Relaxed structures from a DFT study of these cases:
- a 2-atom Ir cluster on hydroxylated α-Al2O3(0001), with 15.3 bridging OH per nm²
- a single Ir adatom on hydroxylated α-Al2O3(0001), with 15.3 bridging OH per nm²
- a 3-atom Ir cluster on hydroxylated α-Al2O3(0001), with 15.3 bridging OH per nm²
- a 4-atom Ir cluster on hydroxylated α-Al2O3(0001), with 15.3 bridging OH per nm²
- a 5-atom Ir cluster on hydroxylated α-Al2O3(0001), with 15.3 bridging OH per nm²
- a 6-atom Ir cluster on hydroxylated α-Al2O3(0001), with 15.3 bridging OH per nm²

They can include metastable forms and reference structures, such as a clean host or a free molecule. Learned potentials proposed many of the starting structures, and made any amorphous part.

A slab (Al49H21Ir3O84, net moment 3 μB), relaxed in PBEsol with the first 35 atoms held:
157
Lattice="12.5758 0 0 -6.2879 10.891 0 0 0 26" pbc="T T F"
Al 0.001 0 2
Al 8.085 1.556 2
Al 3.594 3.112 2
Al -0.897 4.668 2
Al 7.187 6.224 2
Al 2.696 7.78 2
Al -1.796 9.336 2
O 11.002 0.59 2.137
O 1.299 1.069 2.137
O 3.871 1.453 2.137
O 6.511 2.146 2.137
O 9.383 2.625 2.137
O -0.621 3.009 2.137
O 2.019 3.702 2.137
O 4.892 4.181 2.137
O 7.464 4.565 2.137
O -2.472 5.258 2.137
O 0.401 5.737 2.137
O 2.972 6.121 2.137
O 5.612 6.814 2.137
O -4.091 7.293 2.137
O -1.519 7.677 2.137
O 1.121 8.369 2.137
O 3.994 8.848 2.137
O 6.565 9.233 2.137
O -3.37 9.925 2.137
O -0.498 10.404 2.137
O 2.074 10.788 2.137
Al 5.39 1.038 3.002
Al 0.899 2.594 3.002
Al 8.984 4.149 3.002
Al 4.492 5.705 3.002
Al 0.001 7.261 3.002
Al -4.49 8.817 3.002
Al 3.594 10.373 3.002
Al 2.694 0.52 3.29
Al 10.78 2.074 3.297
Al 6.29 3.631 3.294
Al 1.798 5.185 3.291
Al -2.694 6.743 3.292
Al 5.391 8.299 3.293
Al 0.899 9.856 3.291
O 4.269 0.07 4.277
O 6.792 0.558 4.288
O 9.599 0.932 4.296
O -0.221 1.623 4.292
O 2.293 2.112 4.284
O 5.11 2.489 4.287
O 7.871 3.18 4.295
O 10.381 3.673 4.3
O 0.617 4.043 4.288
O 3.378 4.734 4.286
O 5.893 5.224 4.288
O 8.708 5.6 4.297
O -1.116 6.288 4.288
O 1.395 6.781 4.286
O 4.215 7.159 4.288
O 6.968 7.845 4.291
O -3.098 8.336 4.282
O -0.282 8.71 4.285
O 2.482 9.403 4.289
O 4.988 9.891 4.294
O -4.779 10.267 4.287
Al 8.086 1.558 5.175
Al 3.592 3.11 5.164
Al -0.889 4.67 5.165
Al 7.189 6.22 5.168
Al 2.699 7.776 5.152
Al -1.804 9.337 5.151
Al 6.287 10.89 5.172
Al 5.382 1.049 5.615
Al 0.895 2.588 5.623
Al 8.988 4.148 5.637
Al 4.496 5.699 5.626
Al 0.001 7.265 5.617
Al -4.506 8.82 5.621
Al 3.594 10.37 5.63
O -0.708 10.302 6.44
O 8.365 0.101 6.505
O 11.183 0.474 6.497
O 1.106 0.958 6.483
O 3.865 1.679 6.472
O 6.703 2.025 6.49
O 9.201 2.513 6.499
O -0.625 3.23 6.486
O 2.203 3.583 6.479
O 4.717 4.068 6.479
O 7.474 4.788 6.493
O -2.281 5.157 6.53
O 0.208 5.627 6.48
O 2.969 6.338 6.457
O 5.802 6.696 6.49
O 8.294 7.191 6.485
O -1.535 7.883 6.465
O 1.326 8.283 6.469
O 3.804 8.748 6.514
O 6.555 9.454 6.487
O -3.198 9.812 6.475
Al 2.689 0.523 7.408
Al 10.781 2.065 7.427
Al 6.298 3.621 7.42
Al 1.811 5.157 7.42
Al -2.718 6.764 7.406
Al 5.402 8.288 7.431
Al 0.849 9.865 7.361
Al -0.9 4.658 7.748
Al 2.699 7.763 7.719
Al -1.848 9.368 7.733
Al 12.548 0.014 7.764
Al 8.066 1.557 7.778
Al 3.581 3.127 7.75
Al 7.17 6.235 7.758
H -0.432 6.871 8.387
O 1.522 6.658 8.516
O -0.283 8.89 8.479
O 4.06 0.002 8.636
O 6.928 0.406 8.61
O 9.614 1.074 8.618
O 2.429 1.998 8.626
O 5.123 2.63 8.595
O 0.629 4.198 8.617
O 3.179 4.648 8.638
O 8.737 5.784 8.627
O 4.229 7.281 8.58
O -4.765 10.409 8.592
H 4.827 0.622 8.659
O -0.416 1.549 8.663
H 0.356 2.166 8.687
O 7.672 3.091 8.672
O -2.038 3.563 8.67
H 8.444 3.704 8.703
O 6.053 5.097 8.651
H 3.915 5.301 8.683
O -1.169 6.268 8.705
O 6.781 7.769 8.663
O -2.917 8.209 8.658
H 7.539 8.401 8.675
O 5.127 9.765 8.663
O 2.297 9.238 8.829
H 3.061 9.878 8.852
H 7.127 0.07 9.508
H 9.761 1.369 9.528
H 2.825 1.705 9.463
H 5.277 2.908 9.508
H -1.591 3.239 9.471
H 0.76 4.557 9.516
H 6.475 4.787 9.47
H 8.823 6.183 9.507
H 1.564 6.589 9.507
H 4.319 7.481 9.524
H -2.454 7.987 9.503
H -0.125 8.974 9.472
H 5.555 9.445 9.475
H -4.572 10.658 9.506
Ir -0.476 6.894 10.702
Ir 1.468 8.579 10.732
Ir 0.415 7.783 12.639

A slab (Al49H21Ir3O84, net moment 5 μB), relaxed in rev-vdW-DF2 with the first 35 atoms held:
157
Lattice="12.5758 0 0 -6.2879 10.891 0 0 0 26" pbc="T T F"
Al 0.001 0 2
Al 8.085 1.556 2
Al 3.594 3.112 2
Al -0.897 4.668 2
Al 7.187 6.224 2
Al 2.696 7.78 2
Al -1.796 9.336 2
O 11.002 0.59 2.137
O 1.299 1.069 2.137
O 3.871 1.453 2.137
O 6.511 2.146 2.137
O 9.383 2.625 2.137
O -0.621 3.009 2.137
O 2.019 3.702 2.137
O 4.892 4.181 2.137
O 7.464 4.565 2.137
O -2.472 5.258 2.137
O 0.401 5.737 2.137
O 2.972 6.121 2.137
O 5.612 6.814 2.137
O -4.091 7.293 2.137
O -1.519 7.677 2.137
O 1.121 8.369 2.137
O 3.994 8.848 2.137
O 6.565 9.233 2.137
O -3.37 9.925 2.137
O -0.498 10.404 2.137
O 2.074 10.788 2.137
Al 5.39 1.038 3.002
Al 0.899 2.594 3.002
Al 8.984 4.149 3.002
Al 4.492 5.705 3.002
Al 0.001 7.261 3.002
Al -4.49 8.817 3.002
Al 3.594 10.373 3.002
Al 2.694 0.52 3.298
Al 10.78 2.074 3.305
Al 6.29 3.631 3.302
Al 1.798 5.185 3.299
Al -2.695 6.743 3.3
Al 5.391 8.299 3.301
Al 0.899 9.855 3.299
O 4.269 0.068 4.287
O 6.794 0.558 4.297
O 9.598 0.933 4.306
O -0.221 1.622 4.302
O 2.295 2.112 4.294
O 5.109 2.49 4.297
O 7.87 3.179 4.305
O 10.383 3.672 4.309
O 0.617 4.045 4.298
O 3.378 4.732 4.296
O 5.894 5.224 4.298
O 8.707 5.601 4.306
O -1.117 6.287 4.298
O 1.397 6.78 4.296
O 4.214 7.16 4.297
O 6.968 7.844 4.301
O -3.096 8.336 4.291
O -0.282 8.711 4.295
O 2.48 9.402 4.299
O 4.99 9.891 4.304
O -4.779 10.269 4.297
Al 8.085 1.558 5.189
Al 3.592 3.11 5.179
Al -0.89 4.669 5.18
Al 7.189 6.221 5.184
Al 2.699 7.775 5.166
Al -1.803 9.337 5.164
Al 6.286 10.89 5.187
Al 5.383 1.048 5.632
Al 0.894 2.588 5.641
Al 4.499 5.699 5.641
Al 0 7.264 5.632
Al -4.505 8.819 5.637
Al 3.594 10.371 5.647
Al 8.988 4.148 5.653
O 8.364 0.099 6.526
O 11.182 0.477 6.516
O 1.108 0.96 6.504
O 3.865 1.676 6.495
O 6.702 2.027 6.509
O 9.203 2.513 6.519
O -0.626 3.23 6.508
O 2.204 3.585 6.497
O 4.718 4.069 6.502
O 7.472 4.785 6.514
O -2.281 5.158 6.544
O 0.21 5.628 6.501
O 2.972 6.336 6.477
O 5.801 6.698 6.51
O 8.296 7.19 6.505
O -1.536 7.883 6.486
O 1.322 8.278 6.493
O 3.805 8.748 6.533
O 6.555 9.452 6.508
O -3.199 9.815 6.494
O -0.703 10.301 6.463
Al 2.689 0.523 7.437
Al 6.299 3.621 7.448
Al 1.812 5.16 7.435
Al -2.716 6.76 7.432
Al 0.855 9.86 7.395
Al 10.782 2.067 7.456
Al 5.402 8.289 7.458
Al 2.698 7.767 7.746
Al 12.548 0.015 7.79
Al 8.067 1.559 7.801
Al 3.582 3.126 7.777
Al -0.901 4.665 7.778
Al 7.172 6.235 7.786
Al -1.846 9.367 7.753
H -0.445 6.88 8.448
O -0.285 8.88 8.512
O 6.923 0.414 8.638
O 9.611 1.076 8.647
O 5.123 2.631 8.626
O 0.632 4.192 8.635
O 1.525 6.656 8.553
O 4.226 7.286 8.613
O -4.767 10.415 8.623
H 4.826 0.615 8.703
O -0.417 1.546 8.693
O 2.428 2.003 8.655
H 0.348 2.165 8.727
O 7.67 3.089 8.701
O -2.046 3.573 8.693
H 8.437 3.704 8.745
O 3.178 4.648 8.672
O 6.044 5.104 8.676
H 3.921 5.29 8.723
O 8.738 5.777 8.65
O -1.181 6.269 8.736
O 6.779 7.765 8.693
O -2.937 8.22 8.668
H 7.537 8.392 8.72
O 5.12 9.771 8.685
O -2.225 10.885 8.669
O 2.283 9.236 8.852
H 3.045 9.872 8.889
H 7.116 0.129 9.55
H 2.785 1.735 9.516
H 5.28 2.881 9.547
H -1.655 3.284 9.534
H 0.786 4.49 9.548
H 6.417 4.826 9.527
H 1.64 6.528 9.52
H -2.542 8.018 9.544
H -0.143 8.972 9.492
H 5.5 9.486 9.532
H -4.58 10.641 9.545
H 9.761 1.331 9.568
H 8.845 6.105 9.557
H 4.335 7.477 9.557
Ir -0.532 6.849 10.819
Ir 1.501 8.587 10.841
Ir 0.409 7.774 12.747

A slab (Al49H21Ir4O84, net moment 6 μB), relaxed in r2SCAN+rVV10 with the first 35 atoms held:
158
Lattice="12.5758 0 0 -6.2879 10.891 0 0 0 26" pbc="T T F"
Al 0.001 0 2
Al 8.085 1.556 2
Al 3.594 3.112 2
Al -0.897 4.668 2
Al 7.187 6.224 2
Al 2.696 7.78 2
Al -1.796 9.336 2
O 11.002 0.59 2.137
O 1.299 1.069 2.137
O 3.871 1.453 2.137
O 6.511 2.146 2.137
O 9.383 2.625 2.137
O -0.621 3.009 2.137
O 2.019 3.702 2.137
O 4.892 4.181 2.137
O 7.464 4.565 2.137
O -2.472 5.258 2.137
O 0.401 5.737 2.137
O 2.972 6.121 2.137
O 5.612 6.814 2.137
O -4.091 7.293 2.137
O -1.519 7.677 2.137
O 1.121 8.369 2.137
O 3.994 8.848 2.137
O 6.565 9.233 2.137
O -3.37 9.925 2.137
O -0.498 10.404 2.137
O 2.074 10.788 2.137
Al 5.39 1.038 3.002
Al 0.899 2.594 3.002
Al 8.984 4.149 3.002
Al 4.492 5.705 3.002
Al 0.001 7.261 3.002
Al -4.49 8.817 3.002
Al 3.594 10.373 3.002
Al 2.695 0.519 3.279
Al 10.782 2.075 3.279
Al 6.288 3.63 3.278
Al 1.797 5.187 3.28
Al -2.692 6.743 3.279
Al 5.389 8.301 3.279
Al 0.898 9.853 3.278
O 4.276 0.065 4.28
O 6.788 0.559 4.273
O 9.598 0.933 4.275
O -0.214 1.622 4.279
O 2.298 2.113 4.277
O 5.106 2.491 4.279
O 7.867 3.179 4.284
O 10.381 3.672 4.277
O 0.616 4.043 4.277
O 3.381 4.733 4.28
O 5.893 5.231 4.284
O 8.698 5.598 4.283
O -1.115 6.288 4.279
O 1.399 6.782 4.274
O 4.213 7.155 4.284
O 6.969 7.845 4.282
O -3.094 8.338 4.278
O -0.285 8.711 4.276
O 2.478 9.401 4.275
O 4.994 9.895 4.276
O -4.776 10.267 4.278
Al 8.088 1.55 5.146
Al 7.191 6.228 5.144
Al 0.002 0.002 5.156
Al 3.591 3.11 5.151
Al -0.894 4.666 5.154
Al 2.69 7.78 5.151
Al -1.794 9.331 5.154
Al 5.383 1.027 5.605
Al 0.897 2.592 5.615
Al 8.989 4.147 5.61
Al 4.487 5.715 5.613
Al -0.003 7.26 5.612
Al -4.488 8.824 5.607
Al 3.591 10.377 5.607
O 3.799 8.742 6.446
O 8.359 0.119 6.457
O 11.19 0.478 6.459
O 1.115 0.96 6.468
O 3.877 1.684 6.465
O 6.696 2.021 6.455
O 9.196 2.515 6.461
O -0.624 3.232 6.46
O 2.209 3.589 6.463
O 4.717 4.09 6.47
O 7.451 4.785 6.477
O -2.29 5.147 6.466
O 0.213 5.63 6.462
O 2.966 6.342 6.457
O 5.808 6.701 6.499
O 8.301 7.187 6.466
O -1.522 7.902 6.461
O 1.305 8.254 6.462
O 6.564 9.447 6.463
O -3.183 9.819 6.463
O -0.68 10.295 6.462
Al 6.286 3.589 7.331
Al 2.702 0.523 7.401
Al 10.786 2.071 7.391
Al 1.79 5.183 7.392
Al -2.672 6.745 7.404
Al 5.36 8.321 7.366
Al 0.904 9.846 7.393
Al 12.556 0.021 7.736
Al 8.07 1.557 7.72
Al 3.576 3.136 7.729
Al -0.92 4.687 7.727
Al 7.2 6.239 7.705
Al 2.673 7.792 7.725
Al -1.808 9.361 7.725
O 4.238 7.327 8.534
H 7.609 8.445 8.522
O 6.933 0.448 8.599
O 9.607 1.101 8.561
O -0.427 1.544 8.624
O 2.454 2.005 8.605
O 5.136 2.705 8.567
O 7.686 3.114 8.594
O 10.513 3.56 8.592
H 8.492 3.664 8.588
O 0.617 4.207 8.565
O 3.157 4.654 8.615
O 8.726 5.783 8.566
O -1.312 6.212 8.62
O 1.554 6.665 8.609
O 6.86 7.817 8.625
O -2.954 8.239 8.586
O -0.272 8.879 8.562
O 2.275 9.318 8.612
O 5.126 9.776 8.572
H 3.034 9.924 8.647
O -4.762 10.433 8.559
O -2.212 10.88 8.623
H 4.832 0.597 8.666
H 0.321 2.163 8.662
H 3.854 5.325 8.669
H -0.559 6.824 8.659
O 6.165 5.123 8.775
H 6.832 4.572 9.241
H 7.279 0.184 9.455
H 9.792 1.287 9.482
H 2.792 1.739 9.463
H 5.277 2.989 9.476
H -1.733 3.304 9.457
H 0.795 4.44 9.476
H 8.836 5.999 9.496
H 1.906 6.416 9.468
H 4.412 7.483 9.48
H -2.69 8.006 9.479
H -0.097 9.081 9.481
H 5.341 9.509 9.484
H -4.611 10.591 9.493
Ir 5.506 5.673 10.841
Ir 6.564 7.805 10.773
Ir 6.081 8.09 13.021
Ir 5.037 5.991 13.081

A slab (Al49H21Ir4O84, net moment 4 μB), relaxed in r2SCAN+rVV10 with the first 35 atoms held:
158
Lattice="12.5758 0 0 -6.2879 10.891 0 0 0 26" pbc="T T F"
Al 0.001 0 2
Al 8.085 1.556 2
Al 3.594 3.112 2
Al -0.897 4.668 2
Al 7.187 6.224 2
Al 2.696 7.78 2
Al -1.796 9.336 2
O 11.002 0.59 2.137
O 1.299 1.069 2.137
O 3.871 1.453 2.137
O 6.511 2.146 2.137
O 9.383 2.625 2.137
O -0.621 3.009 2.137
O 2.019 3.702 2.137
O 4.892 4.181 2.137
O 7.464 4.565 2.137
O -2.472 5.258 2.137
O 0.401 5.737 2.137
O 2.972 6.121 2.137
O 5.612 6.814 2.137
O -4.091 7.293 2.137
O -1.519 7.677 2.137
O 1.121 8.369 2.137
O 3.994 8.848 2.137
O 6.565 9.233 2.137
O -3.37 9.925 2.137
O -0.498 10.404 2.137
O 2.074 10.788 2.137
Al 5.39 1.038 3.002
Al 0.899 2.594 3.002
Al 8.984 4.149 3.002
Al 4.492 5.705 3.002
Al 0.001 7.261 3.002
Al -4.49 8.817 3.002
Al 3.594 10.373 3.002
Al 2.695 0.519 3.279
Al 10.781 2.075 3.279
Al 6.289 3.632 3.278
Al 1.796 5.188 3.277
Al -2.694 6.742 3.283
Al 5.391 8.298 3.28
Al 0.9 9.852 3.278
O 4.275 0.063 4.278
O 6.786 0.561 4.279
O 9.602 0.936 4.276
O -0.216 1.62 4.279
O 2.295 2.114 4.272
O 5.106 2.486 4.278
O 7.873 3.177 4.28
O 10.38 3.67 4.282
O 0.61 4.043 4.276
O 3.373 4.735 4.267
O 5.895 5.227 4.277
O 8.697 5.599 4.285
O -1.116 6.289 4.281
O 1.397 6.782 4.274
O 4.209 7.155 4.277
O 6.974 7.845 4.283
O -3.092 8.342 4.288
O -0.283 8.712 4.278
O 2.482 9.399 4.275
O 4.995 9.894 4.277
O -4.77 10.267 4.285
Al 8.091 1.553 5.142
Al 3.585 3.114 5.138
Al -1.789 9.337 5.149
Al -0.898 4.667 5.157
Al 7.187 6.226 5.16
Al 2.694 7.778 5.152
Al -6.287 10.888 5.153
Al 5.392 1.042 5.607
Al 0.887 2.597 5.607
Al 8.985 4.148 5.615
Al 4.485 5.715 5.603
Al 0 7.256 5.61
Al -4.488 8.814 5.621
Al 3.599 10.366 5.611
O 8.361 0.116 6.437
O 4.687 4.075 6.424
O 11.192 0.473 6.466
O 1.107 0.965 6.461
O 3.857 1.655 6.453
O 6.717 2.059 6.461
O 9.196 2.523 6.49
O -0.627 3.229 6.466
O 2.198 3.587 6.452
O 7.466 4.769 6.485
O -2.289 5.142 6.473
O 0.212 5.626 6.462
O 2.968 6.343 6.455
O 5.805 6.695 6.465
O 8.304 7.181 6.477
O -1.523 7.895 6.465
O 1.306 8.254 6.457
O 3.817 8.736 6.46
O 6.573 9.453 6.472
O -3.181 9.821 6.501
O -0.694 10.296 6.466
Al 6.242 3.642 7.345
Al 2.663 0.532 7.376
Al 10.794 2.066 7.407
Al 1.796 5.185 7.389
Al -2.691 6.731 7.406
Al 5.396 8.288 7.4
Al 0.912 9.838 7.395
Al 12.557 0.009 7.729
Al 8.089 1.539 7.699
Al 3.562 3.136 7.704
Al -0.918 4.682 7.732
Al 7.171 6.23 7.745
Al 2.681 7.792 7.721
Al -1.796 9.316 7.714
H 4.911 0.628 8.438
O 6.926 0.441 8.504
O 9.62 1.078 8.549
O 5.125 2.662 8.467
O -0.412 1.535 8.626
O 2.462 1.996 8.596
O -2.051 3.551 8.614
O 0.623 4.204 8.564
O 3.165 4.651 8.603
O 6.036 5.083 8.567
H 3.912 5.27 8.645
O 8.714 5.762 8.583
O -1.318 6.207 8.626
O 1.542 6.665 8.592
O 4.219 7.314 8.568
O 6.765 7.751 8.636
O -2.931 8.234 8.629
O -0.267 8.88 8.579
O 2.274 9.307 8.607
O 5.153 9.77 8.615
O -4.747 10.457 8.588
O 4.17 0.014 8.67
H 0.336 2.156 8.654
H 8.522 3.695 8.724
H -0.561 6.817 8.664
H 7.52 8.361 8.683
H 3.006 9.939 8.671
O 7.759 3.073 8.765
H 5.222 2.743 9.44
H 7.034 0.298 9.466
H 9.76 1.188 9.491
H 2.786 1.856 9.498
H -1.706 3.279 9.469
H 0.805 4.426 9.477
H 6.141 4.846 9.494
H 8.862 5.99 9.501
H 1.887 6.409 9.451
H 4.366 7.568 9.48
H -2.555 7.948 9.467
H -0.066 9.137 9.486
H 5.52 9.498 9.459
H -4.646 10.768 9.49
Ir 4.64 0.363 10.734
Ir 7.19 2.554 10.733
Ir 5.073 2.433 11.785
Ir 6.715 0.528 11.869

A slab (Al49H21Ir4O84, net moment 6 μB), relaxed in r2SCAN+rVV10 with the first 35 atoms held:
158
Lattice="12.5758 0 0 -6.2879 10.891 0 0 0 26" pbc="T T F"
Al 0.001 0 2
Al 8.085 1.556 2
Al 3.594 3.112 2
Al -0.897 4.668 2
Al 7.187 6.224 2
Al 2.696 7.78 2
Al -1.796 9.336 2
O 11.002 0.59 2.137
O 1.299 1.069 2.137
O 3.871 1.453 2.137
O 6.511 2.146 2.137
O 9.383 2.625 2.137
O -0.621 3.009 2.137
O 2.019 3.702 2.137
O 4.892 4.181 2.137
O 7.464 4.565 2.137
O -2.472 5.258 2.137
O 0.401 5.737 2.137
O 2.972 6.121 2.137
O 5.612 6.814 2.137
O -4.091 7.293 2.137
O -1.519 7.677 2.137
O 1.121 8.369 2.137
O 3.994 8.848 2.137
O 6.565 9.233 2.137
O -3.37 9.925 2.137
O -0.498 10.404 2.137
O 2.074 10.788 2.137
Al 5.39 1.038 3.002
Al 0.899 2.594 3.002
Al 8.984 4.149 3.002
Al 4.492 5.705 3.002
Al 0.001 7.261 3.002
Al -4.49 8.817 3.002
Al 3.594 10.373 3.002
Al 2.695 0.521 3.278
Al 10.779 2.076 3.279
Al 6.29 3.631 3.282
Al 1.797 5.187 3.281
Al -2.694 6.74 3.28
Al 5.389 8.297 3.28
Al 0.9 9.854 3.278
O 4.276 0.065 4.277
O 6.789 0.56 4.277
O 9.597 0.932 4.276
O -0.215 1.622 4.276
O 2.298 2.114 4.279
O 5.106 2.488 4.279
O 7.869 3.179 4.28
O 10.382 3.672 4.277
O 0.614 4.044 4.278
O 3.378 4.734 4.282
O 5.89 5.228 4.284
O 8.699 5.601 4.279
O -1.114 6.29 4.28
O 1.4 6.782 4.278
O 4.209 7.155 4.282
O 6.97 7.843 4.282
O -3.095 8.341 4.28
O -0.283 8.712 4.275
O 2.48 9.4 4.28
O 4.991 9.892 4.274
O -4.776 10.265 4.279
Al -1.792 9.334 5.135
Al 6.283 10.889 5.138
Al 8.089 1.558 5.154
Al 3.594 3.114 5.158
Al -0.899 4.667 5.157
Al 7.188 6.221 5.155
Al 2.697 7.776 5.153
Al 5.398 1.042 5.602
Al 0.893 2.6 5.609
Al 8.983 4.151 5.615
Al 4.49 5.703 5.62
Al 0 7.256 5.612
Al -4.498 8.812 5.609
Al 3.587 10.372 5.61
O 8.36 0.121 6.463
O 11.185 0.48 6.452
O 1.106 0.954 6.454
O 3.874 1.668 6.459
O 6.698 2.035 6.463
O 9.2 2.519 6.465
O -0.624 3.232 6.46
O 2.206 3.585 6.466
O 4.704 4.07 6.473
O 7.461 4.788 6.468
O -2.29 5.149 6.471
O 0.215 5.629 6.465
O 2.972 6.343 6.47
O 5.794 6.704 6.487
O 8.295 7.184 6.468
O -1.528 7.9 6.453
O 1.304 8.258 6.463
O 3.807 8.742 6.468
O 6.554 9.446 6.464
O -3.186 9.83 6.471
O -0.68 10.298 6.461
Al 2.688 0.542 7.343
Al 10.785 2.076 7.394
Al 6.288 3.625 7.4
Al 1.797 5.18 7.4
Al -2.697 6.745 7.411
Al 5.371 8.293 7.408
Al 0.914 9.854 7.401
Al 12.541 0.014 7.695
Al 8.071 1.577 7.724
Al 3.565 3.124 7.744
Al -0.92 4.693 7.731
Al 7.176 6.227 7.725
Al 2.66 7.794 7.721
Al -1.778 9.329 7.687
H 4.914 0.639 8.527
H -4.583 9.441 8.486
O 4.162 0.012 8.615
O 6.924 0.453 8.588
O 9.61 1.099 8.565
O -0.407 1.523 8.609
O 2.428 1.96 8.563
O 5.113 2.643 8.557
O 7.663 3.094 8.626
O -2.041 3.551 8.609
O 0.62 4.207 8.566
O 3.159 4.641 8.636
O 6.044 5.108 8.62
O 8.711 5.781 8.583
O -1.333 6.215 8.622
O 1.536 6.665 8.601
O 4.19 7.344 8.61
O 6.8 7.785 8.575
O -2.959 8.279 8.562
O -0.263 8.876 8.559
O 2.276 9.322 8.621
O 5.137 9.789 8.601
H 3.022 9.945 8.643
O -4.754 10.405 8.585
H 0.344 2.139 8.652
H 8.419 3.705 8.66
H 3.915 5.248 8.693
H -0.589 6.836 8.68
H 7.204 0.207 9.473
H 9.774 1.327 9.48
H 2.607 1.692 9.48
H 5.263 2.756 9.497
H -1.675 3.285 9.456
H 0.799 4.41 9.484
H 6.406 4.788 9.451
H 8.927 5.989 9.492
H 1.883 6.404 9.457
H 4.233 7.709 9.495
H 6.698 7.825 9.528
H -2.789 8.175 9.505
H -0.166 9.085 9.491
H 5.43 9.702 9.516
Ir -4.698 10.484 10.764
Ir -2.333 10.743 10.769
Ir -4.691 10.381 13.072
Ir -2.361 10.662 13.082

A slab (Al49H21Ir4O84, net moment 4 μB), relaxed in PBEsol with the first 35 atoms held:
158
Lattice="12.5758 0 0 -6.2879 10.891 0 0 0 26" pbc="T T F"
Al 0.001 0 2
Al 8.085 1.556 2
Al 3.594 3.112 2
Al -0.897 4.668 2
Al 7.187 6.224 2
Al 2.696 7.78 2
Al -1.796 9.336 2
O 11.002 0.59 2.137
O 1.299 1.069 2.137
O 3.871 1.453 2.137
O 6.511 2.146 2.137
O 9.383 2.625 2.137
O -0.621 3.009 2.137
O 2.019 3.702 2.137
O 4.892 4.181 2.137
O 7.464 4.565 2.137
O -2.472 5.258 2.137
O 0.401 5.737 2.137
O 2.972 6.121 2.137
O 5.612 6.814 2.137
O -4.091 7.293 2.137
O -1.519 7.677 2.137
O 1.121 8.369 2.137
O 3.994 8.848 2.137
O 6.565 9.233 2.137
O -3.37 9.925 2.137
O -0.498 10.404 2.137
O 2.074 10.788 2.137
Al 5.39 1.038 3.002
Al 0.899 2.594 3.002
Al 8.984 4.149 3.002
Al 4.492 5.705 3.002
Al 0.001 7.261 3.002
Al -4.49 8.817 3.002
Al 3.594 10.373 3.002
Al 2.695 0.519 3.292
Al 10.781 2.075 3.292
Al 6.289 3.632 3.292
Al 1.796 5.187 3.29
Al -2.694 6.742 3.297
Al 5.391 8.298 3.293
Al 0.9 9.852 3.292
O 4.273 0.065 4.288
O 6.784 0.559 4.289
O 9.605 0.936 4.286
O -0.217 1.621 4.29
O 2.293 2.111 4.282
O 5.108 2.486 4.288
O 7.871 3.179 4.29
O 10.378 3.667 4.292
O 0.612 4.044 4.286
O 3.372 4.736 4.277
O 5.894 5.225 4.288
O 8.7 5.599 4.296
O -1.118 6.291 4.291
O 1.396 6.78 4.284
O 4.212 7.155 4.286
O 6.972 7.848 4.294
O -3.093 8.34 4.298
O -0.281 8.712 4.288
O 2.48 9.401 4.285
O 4.994 9.891 4.287
O -4.767 10.267 4.296
Al 8.092 1.552 5.154
Al 3.585 3.113 5.152
Al -0.898 4.666 5.17
Al 7.187 6.225 5.174
Al 2.694 7.778 5.165
Al -1.789 9.338 5.163
Al -6.287 10.887 5.168
Al 5.392 1.041 5.622
Al 0.886 2.596 5.62
Al 8.984 4.147 5.628
Al 4.484 5.715 5.615
Al 0 7.255 5.623
Al -4.488 8.814 5.636
Al 3.598 10.365 5.625
O 4.685 4.074 6.443
O 8.359 0.116 6.454
O 11.191 0.472 6.487
O 1.105 0.966 6.482
O 3.855 1.654 6.471
O 6.719 2.061 6.48
O 9.195 2.523 6.512
O -0.629 3.231 6.485
O 2.197 3.586 6.473
O 7.466 4.769 6.506
O -2.289 5.141 6.494
O 0.211 5.625 6.481
O 2.967 6.344 6.472
O 5.805 6.692 6.488
O 8.303 7.179 6.498
O -1.523 7.895 6.483
O 1.305 8.253 6.479
O 3.818 8.735 6.478
O 6.573 9.454 6.492
O -3.179 9.822 6.525
O -0.694 10.295 6.488
Al 2.662 0.535 7.401
Al 10.794 2.066 7.429
Al 6.24 3.643 7.365
Al 1.795 5.185 7.409
Al -2.692 6.73 7.428
Al 5.397 8.287 7.42
Al 0.913 9.836 7.423
Al 8.088 1.537 7.725
Al 3.56 3.137 7.734
Al 2.68 7.793 7.749
Al -1.796 9.313 7.742
Al 12.554 0.011 7.759
Al -0.919 4.684 7.76
Al 7.169 6.229 7.776
O 6.911 0.442 8.53
H 4.939 0.652 8.464
O 5.129 2.644 8.488
O 9.623 1.057 8.576
O 2.458 1.992 8.636
O 10.514 3.549 8.648
O 0.626 4.186 8.592
O 3.167 4.661 8.635
O 6.024 5.077 8.599
O 8.718 5.742 8.612
O 1.534 6.661 8.626
O 4.222 7.297 8.596
O -0.266 8.866 8.617
O 2.279 9.313 8.638
O -4.743 10.443 8.617
O 4.186 0.025 8.709
O -0.409 1.546 8.659
H 0.35 2.177 8.673
H 3.928 5.288 8.66
O -1.313 6.215 8.659
H -0.543 6.834 8.686
O 6.77 7.759 8.67
O -2.939 8.229 8.663
H 7.54 8.375 8.7
O 5.149 9.764 8.652
H 3.021 9.96 8.688
O 7.776 3.079 8.816
H 8.553 3.712 8.77
H 7.013 0.315 9.514
H 9.743 1.203 9.526
H 2.833 1.835 9.532
H 5.239 2.717 9.48
H -1.675 3.244 9.486
H 0.811 4.441 9.507
H 6.159 4.801 9.526
H 8.868 6.001 9.533
H 1.93 6.371 9.464
H 4.37 7.584 9.508
H -2.515 7.913 9.48
H -0.08 9.177 9.524
H 5.569 9.456 9.473
H -4.633 10.781 9.521
Ir 4.634 0.378 10.74
Ir 7.183 2.556 10.739
Ir 5.072 2.441 11.794
Ir 6.706 0.534 11.871
